Relaxed structures from a DFT study of a free-standing 1.21 nm diameter [110] nanowire of IrAl (Pm-3m); 36 atoms per repeat

They can include metastable forms, forms that only their symmetry keeps from distorting, and reference structures, such as a clean host or a free molecule. Many lattices were held, and may come from another functional.

A wire (18 Al and 18 Ir atoms), relaxed in PBEsol:
36
Lattice="4.2341 0 0 0 22.3 0 0 -11.15 19.3124" pbc="T F F"
Al 0 3.3 4.642
Al 2.117 5.575 4.593
Al 0 7.85 4.642
Ir 2.117 3.48 5.917
Ir 0 5.575 5.889
Ir 2.117 7.671 5.917
Ir 0 1.45 6.192
Ir 0 9.7 6.192
Al 2.117 5.575 7.405
Al 2.117 1.208 7.486
Al 0 3.461 7.473
Al 0 7.689 7.473
Al 2.117 9.942 7.486
Ir 2.117 3.498 8.911
Ir 0 5.575 8.88
Ir 2.117 7.652 8.911
Ir 0 1.432 8.986
Ir 0 9.718 8.986
Al 2.117 5.575 10.345
Al 2.117 1.178 10.386
Al 0 3.468 10.386
Al 0 7.682 10.386
Al 2.117 9.972 10.386
Ir 0 1.473 11.849
Ir 2.117 3.524 11.789
Ir 0 5.575 11.799
Ir 2.117 7.626 11.789
Ir 0 9.677 11.849
Al 2.117 1.48 13.29
Al 2.117 5.575 13.283
Al 2.117 9.67 13.29
Al 0 3.381 13.416
Al 0 7.769 13.416
Ir 0 5.575 14.642
Ir 2.117 3.61 14.67
Ir 2.117 7.54 14.67

A wire (18 Al and 18 Ir atoms), relaxed in r2SCAN:
36
Lattice="4.2341 0 0 0 22.3 0 0 -11.15 19.3124" pbc="T F F"
Al 0 3.296 4.648
Al 2.117 5.575 4.594
Al 0 7.854 4.648
Ir 2.117 3.484 5.908
Ir 0 5.575 5.886
Ir 2.117 7.666 5.908
Ir 0 1.437 6.178
Ir 0 9.713 6.178
Al 2.117 5.575 7.406
Al 2.117 1.221 7.489
Al 0 3.447 7.47
Al 0 7.702 7.47
Al 2.117 9.929 7.489
Ir 2.117 3.498 8.913
Ir 0 5.575 8.883
Ir 2.117 7.652 8.914
Ir 0 1.424 8.985
Ir 0 9.726 8.985
Al 2.117 1.191 10.38
Al 0 3.466 10.389
Al 2.117 5.575 10.357
Al 0 7.684 10.389
Al 2.117 9.959 10.381
Ir 0 1.462 11.848
Ir 2.117 3.526 11.8
Ir 0 5.575 11.819
Ir 2.117 7.624 11.8
Ir 0 9.688 11.848
Al 2.117 1.448 13.262
Al 2.117 5.575 13.336
Al 2.117 9.702 13.262
Al 0 3.379 13.42
Al 0 7.771 13.42
Ir 2.117 3.53 14.648
Ir 2.117 7.62 14.648
Ir 0 5.575 14.666

A wire (18 Al and 18 Ir atoms, net moment 3.4 μB), relaxed in r2SCAN:
36
Lattice="4.2341 0 0 0 22.3 0 0 -11.15 19.3124" pbc="T F F"
Al 0 3.299 4.649
Al 2.117 5.575 4.593
Al 0 7.851 4.649
Ir 2.117 3.484 5.904
Ir 0 5.575 5.885
Ir 2.117 7.666 5.904
Ir 0 1.436 6.18
Ir 0 9.714 6.18
Al 2.117 5.575 7.405
Al 2.117 1.225 7.485
Al 0 3.449 7.469
Al 0 7.701 7.469
Al 2.117 9.925 7.485
Ir 2.117 3.496 8.911
Ir 0 5.575 8.883
Ir 2.117 7.654 8.911
Ir 0 1.421 8.987
Ir 0 9.729 8.987
Al 2.117 1.191 10.381
Al 0 3.466 10.388
Al 2.117 5.575 10.356
Al 0 7.684 10.388
Al 2.117 9.959 10.381
Ir 2.117 3.526 11.8
Ir 0 5.575 11.816
Ir 2.117 7.624 11.8
Ir 0 1.462 11.854
Ir 0 9.688 11.854
Al 2.117 1.453 13.253
Al 2.117 5.575 13.341
Al 2.117 9.697 13.253
Al 0 3.397 13.41
Al 0 7.753 13.41
Ir 2.117 3.521 14.665
Ir 0 5.575 14.67
Ir 2.117 7.629 14.665
